Relaxed structures from a DFT study of MoOF2 adsorbed on Mo(110)

They can include metastable forms and reference structures, such as a clean host or a free molecule. Learned potentials proposed many of the starting structures, and made any amorphous part.

A slab (F2Mo65O), relaxed in rev-vdW-DF2 with the first 32 atoms held:
68
Lattice="10.9074 0 0 -3.6358 10.2836 0 0 0 22.5" pbc="T T F"
Mo 0 0 6
Mo 2.727 0 6
Mo 5.454 0 6
Mo 8.181 0 6
Mo -0.909 2.571 6
Mo 1.818 2.571 6
Mo 4.545 2.571 6
Mo 7.272 2.571 6
Mo -1.818 5.142 6
Mo 0.909 5.142 6
Mo 3.636 5.142 6
Mo 6.363 5.142 6
Mo -2.727 7.713 6
Mo 0 7.713 6
Mo 2.727 7.713 6
Mo 5.454 7.713 6
Mo 0.909 1.285 8.226
Mo 3.636 1.285 8.226
Mo 6.363 1.285 8.226
Mo 9.089 1.285 8.226
Mo 0 3.856 8.226
Mo 2.727 3.856 8.226
Mo 5.454 3.856 8.226
Mo 8.181 3.856 8.226
Mo -0.909 6.427 8.226
Mo 1.818 6.427 8.226
Mo 4.545 6.427 8.226
Mo 7.272 6.427 8.226
Mo -1.818 8.998 8.226
Mo 0.909 8.998 8.226
Mo 3.636 8.998 8.226
Mo 6.363 8.998 8.226
Mo 1.852 2.593 10.445
Mo 4.56 2.587 10.439
Mo 2.728 7.706 10.449
Mo 7.262 10.247 10.445
Mo 2.699 0.003 10.488
Mo 5.442 0.002 10.474
Mo 7.274 2.567 10.456
Mo 9.993 2.574 10.455
Mo -1.816 5.142 10.457
Mo 0.906 5.143 10.461
Mo 6.366 5.146 10.469
Mo 3.636 5.153 10.468
Mo -0.018 7.727 10.491
Mo 5.447 7.706 10.47
Mo 8.18 7.704 10.464
Mo 4.54 10.282 10.45
Mo 0.814 1.33 12.606
Mo 6.4 1.289 12.594
Mo 9.038 1.297 12.625
Mo 2.714 3.845 12.623
Mo 5.439 3.836 12.584
Mo -0.031 3.893 12.619
Mo 8.18 3.854 12.605
Mo -0.917 6.405 12.609
Mo 1.809 6.427 12.606
Mo 4.53 6.422 12.599
Mo 7.274 6.425 12.588
Mo 0.987 8.947 12.638
Mo 3.612 8.993 12.604
Mo 6.345 9.011 12.569
Mo 3.671 1.328 12.676
Mo -1.831 8.927 12.773
O -0.273 9.947 13.927
Mo 1.914 0.923 14.662
F -2.42 9.29 14.89
F 1.482 2.226 15.935

A slab (F2Mo65O), relaxed in rev-vdW-DF2 with the first 32 atoms held:
68
Lattice="10.9074 0 0 -3.6358 10.2836 0 0 0 22.5" pbc="T T F"
Mo 0 0 6
Mo 2.727 0 6
Mo 5.454 0 6
Mo 8.181 0 6
Mo -0.909 2.571 6
Mo 1.818 2.571 6
Mo 4.545 2.571 6
Mo 7.272 2.571 6
Mo -1.818 5.142 6
Mo 0.909 5.142 6
Mo 3.636 5.142 6
Mo 6.363 5.142 6
Mo -2.727 7.713 6
Mo 0 7.713 6
Mo 2.727 7.713 6
Mo 5.454 7.713 6
Mo 0.909 1.285 8.226
Mo 3.636 1.285 8.226
Mo 6.363 1.285 8.226
Mo 9.089 1.285 8.226
Mo 0 3.856 8.226
Mo 2.727 3.856 8.226
Mo 5.454 3.856 8.226
Mo 8.181 3.856 8.226
Mo -0.909 6.427 8.226
Mo 1.818 6.427 8.226
Mo 4.545 6.427 8.226
Mo 7.272 6.427 8.226
Mo -1.818 8.998 8.226
Mo 0.909 8.998 8.226
Mo 3.636 8.998 8.226
Mo 6.363 8.998 8.226
Mo -1.812 5.18 10.438
Mo 1.797 10.265 10.436
Mo 2.719 0 10.467
Mo 8.174 0.007 10.489
Mo 10.9 0.003 10.464
Mo -0.894 2.561 10.456
Mo 1.818 2.567 10.455
Mo 4.54 2.568 10.462
Mo 7.274 2.564 10.462
Mo 0.91 5.14 10.464
Mo 3.632 5.141 10.459
Mo 6.369 5.146 10.487
Mo -0.003 7.717 10.468
Mo 2.727 7.72 10.46
Mo 5.461 7.714 10.471
Mo 8.168 7.722 10.457
Mo 0.901 1.291 12.607
Mo 3.617 1.304 12.605
Mo 8.303 3.837 12.558
Mo 0.04 3.854 12.601
Mo 2.758 3.858 12.611
Mo -0.91 6.447 12.57
Mo 1.806 6.442 12.612
Mo 4.448 6.47 12.59
Mo 6.371 8.917 12.611
Mo -1.849 8.971 12.6
Mo 0.924 9.03 12.585
Mo 3.618 9.024 12.614
Mo 9.167 1.217 12.718
Mo 6.359 1.34 12.66
Mo 5.375 3.924 12.689
Mo 7.206 6.374 12.711
O 6.89 4.587 13.96
Mo 7.356 2.649 14.561
F 8.832 1.383 14.938
F 6.312 2.943 16.128

A slab (F2Mo65O), relaxed in rev-vdW-DF2 with the first 32 atoms held:
68
Lattice="10.9074 0 0 -3.6358 10.2836 0 0 0 22.5" pbc="T T F"
Mo 0 0 6
Mo 2.727 0 6
Mo 5.454 0 6
Mo 8.181 0 6
Mo -0.909 2.571 6
Mo 1.818 2.571 6
Mo 4.545 2.571 6
Mo 7.272 2.571 6
Mo -1.818 5.142 6
Mo 0.909 5.142 6
Mo 3.636 5.142 6
Mo 6.363 5.142 6
Mo -2.727 7.713 6
Mo 0 7.713 6
Mo 2.727 7.713 6
Mo 5.454 7.713 6
Mo 0.909 1.285 8.226
Mo 3.636 1.285 8.226
Mo 6.363 1.285 8.226
Mo 9.089 1.285 8.226
Mo 0 3.856 8.226
Mo 2.727 3.856 8.226
Mo 5.454 3.856 8.226
Mo 8.181 3.856 8.226
Mo -0.909 6.427 8.226
Mo 1.818 6.427 8.226
Mo 4.545 6.427 8.226
Mo 7.272 6.427 8.226
Mo -1.818 8.998 8.226
Mo 0.909 8.998 8.226
Mo 3.636 8.998 8.226
Mo 6.363 8.998 8.226
Mo 4.563 2.602 10.437
Mo 3.652 5.154 10.45
Mo 7.262 10.253 10.433
Mo -0.901 2.576 10.466
Mo 1.851 2.586 10.465
Mo 7.279 2.573 10.451
Mo -1.813 5.146 10.459
Mo 0.922 5.137 10.485
Mo 6.374 5.15 10.472
Mo -2.724 7.705 10.467
Mo -0.013 7.719 10.477
Mo 2.723 7.708 10.459
Mo 5.45 7.706 10.47
Mo -0.942 10.279 10.477
Mo 1.816 10.283 10.461
Mo 4.539 10.282 10.451
Mo 0.797 1.267 12.615
Mo 3.738 1.27 12.643
Mo 6.424 1.271 12.618
Mo 9.026 1.288 12.607
Mo 5.443 3.84 12.581
Mo 8.213 3.853 12.608
Mo -0.896 6.42 12.605
Mo 1.82 6.42 12.602
Mo 4.519 6.395 12.594
Mo 7.281 6.421 12.6
Mo 0.955 8.989 12.593
Mo 3.643 8.985 12.606
Mo 6.376 8.995 12.566
Mo 2.715 3.813 12.7
Mo -0.072 3.89 12.668
Mo -1.792 9.046 12.741
O 1.318 2.897 13.931
Mo 2.338 1.139 14.614
F -1.495 9.476 14.954
F 2.815 2.27 16.068

A slab (F2Mo65O), relaxed in rev-vdW-DF2 with the first 32 atoms held:
68
Lattice="10.9074 0 0 -3.6358 10.2836 0 0 0 22.5" pbc="T T F"
Mo 0 0 6
Mo 2.727 0 6
Mo 5.454 0 6
Mo 8.181 0 6
Mo -0.909 2.571 6
Mo 1.818 2.571 6
Mo 4.545 2.571 6
Mo 7.272 2.571 6
Mo -1.818 5.142 6
Mo 0.909 5.142 6
Mo 3.636 5.142 6
Mo 6.363 5.142 6
Mo -2.727 7.713 6
Mo 0 7.713 6
Mo 2.727 7.713 6
Mo 5.454 7.713 6
Mo 0.909 1.285 8.226
Mo 3.636 1.285 8.226
Mo 6.363 1.285 8.226
Mo 9.089 1.285 8.226
Mo 0 3.856 8.226
Mo 2.727 3.856 8.226
Mo 5.454 3.856 8.226
Mo 8.181 3.856 8.226
Mo -0.909 6.427 8.226
Mo 1.818 6.427 8.226
Mo 4.545 6.427 8.226
Mo 7.272 6.427 8.226
Mo -1.818 8.998 8.226
Mo 0.909 8.998 8.226
Mo 3.636 8.998 8.226
Mo 6.363 8.998 8.226
Mo 8.195 0.021 10.445
Mo 4.543 2.577 10.449
Mo 0.879 5.106 10.414
Mo 1.822 2.566 10.462
Mo 7.263 2.574 10.469
Mo 9.99 2.566 10.467
Mo 3.623 5.149 10.47
Mo 9.075 5.143 10.464
Mo 6.348 5.156 10.47
Mo -2.724 7.714 10.463
Mo 0.006 7.7 10.472
Mo 2.74 7.724 10.47
Mo 5.453 7.719 10.46
Mo -3.631 10.281 10.468
Mo -0.897 10.277 10.466
Mo 1.822 10.281 10.484
Mo 0.906 1.286 12.605
Mo 3.626 1.297 12.6
Mo 6.347 1.347 12.582
Mo 9.104 1.297 12.589
Mo 2.729 3.814 12.603
Mo 5.449 3.842 12.596
Mo -0.007 3.863 12.575
Mo 8.185 3.861 12.601
Mo -0.944 6.44 12.617
Mo 1.767 6.351 12.607
Mo 7.28 6.444 12.597
Mo -1.769 8.997 12.606
Mo 3.73 9.006 12.621
Mo 6.363 9.015 12.603
Mo 4.56 6.41 12.724
Mo 0.895 9.049 12.723
O 2.275 9.165 14.262
Mo 2.647 7.346 14.628
F 4.391 6.34 14.876
F 2.079 6.533 16.239

A slab (F2Mo65O), relaxed in rev-vdW-DF2 with the first 32 atoms held:
68
Lattice="10.9074 0 0 -3.6358 10.2836 0 0 0 22.5" pbc="T T F"
Mo 0 0 6
Mo 2.727 0 6
Mo 5.454 0 6
Mo 8.181 0 6
Mo -0.909 2.571 6
Mo 1.818 2.571 6
Mo 4.545 2.571 6
Mo 7.272 2.571 6
Mo -1.818 5.142 6
Mo 0.909 5.142 6
Mo 3.636 5.142 6
Mo 6.363 5.142 6
Mo -2.727 7.713 6
Mo 0 7.713 6
Mo 2.727 7.713 6
Mo 5.454 7.713 6
Mo 0.909 1.285 8.226
Mo 3.636 1.285 8.226
Mo 6.363 1.285 8.226
Mo 9.089 1.285 8.226
Mo 0 3.856 8.226
Mo 2.727 3.856 8.226
Mo 5.454 3.856 8.226
Mo 8.181 3.856 8.226
Mo -0.909 6.427 8.226
Mo 1.818 6.427 8.226
Mo 4.545 6.427 8.226
Mo 7.272 6.427 8.226
Mo -1.818 8.998 8.226
Mo 0.909 8.998 8.226
Mo 3.636 8.998 8.226
Mo 6.363 8.998 8.226
Mo -0.909 2.585 10.447
Mo 7.302 2.604 10.43
Mo -2.719 7.707 10.443
Mo 8.169 0.02 10.485
Mo 10.894 0.008 10.457
Mo 1.816 2.566 10.455
Mo 4.544 2.574 10.467
Mo 0.916 5.14 10.472
Mo 3.632 5.146 10.46
Mo 6.359 5.148 10.463
Mo -1.812 5.151 10.466
Mo -0.016 7.702 10.452
Mo 2.707 7.718 10.464
Mo 5.44 7.719 10.475
Mo -0.906 10.278 10.471
Mo 1.811 10.261 10.478
Mo 0.889 1.299 12.579
Mo 6.316 1.397 12.601
Mo -0.028 3.834 12.599
Mo 2.74 3.809 12.609
Mo 8.182 3.824 12.583
Mo 5.417 3.911 12.632
Mo -0.922 6.413 12.583
Mo 4.531 6.413 12.597
Mo 7.268 6.418 12.596
Mo 1.828 6.456 12.607
Mo 6.447 8.921 12.617
Mo -1.875 8.995 12.573
Mo 3.542 1.329 12.683
Mo 9.065 1.267 12.694
Mo 0.949 8.938 12.664
Mo 3.632 9.041 12.799
O 5.197 9.898 13.846
F 0.141 10.116 14.447
Mo 5.827 0.059 14.563
F 7.029 0.122 16.009
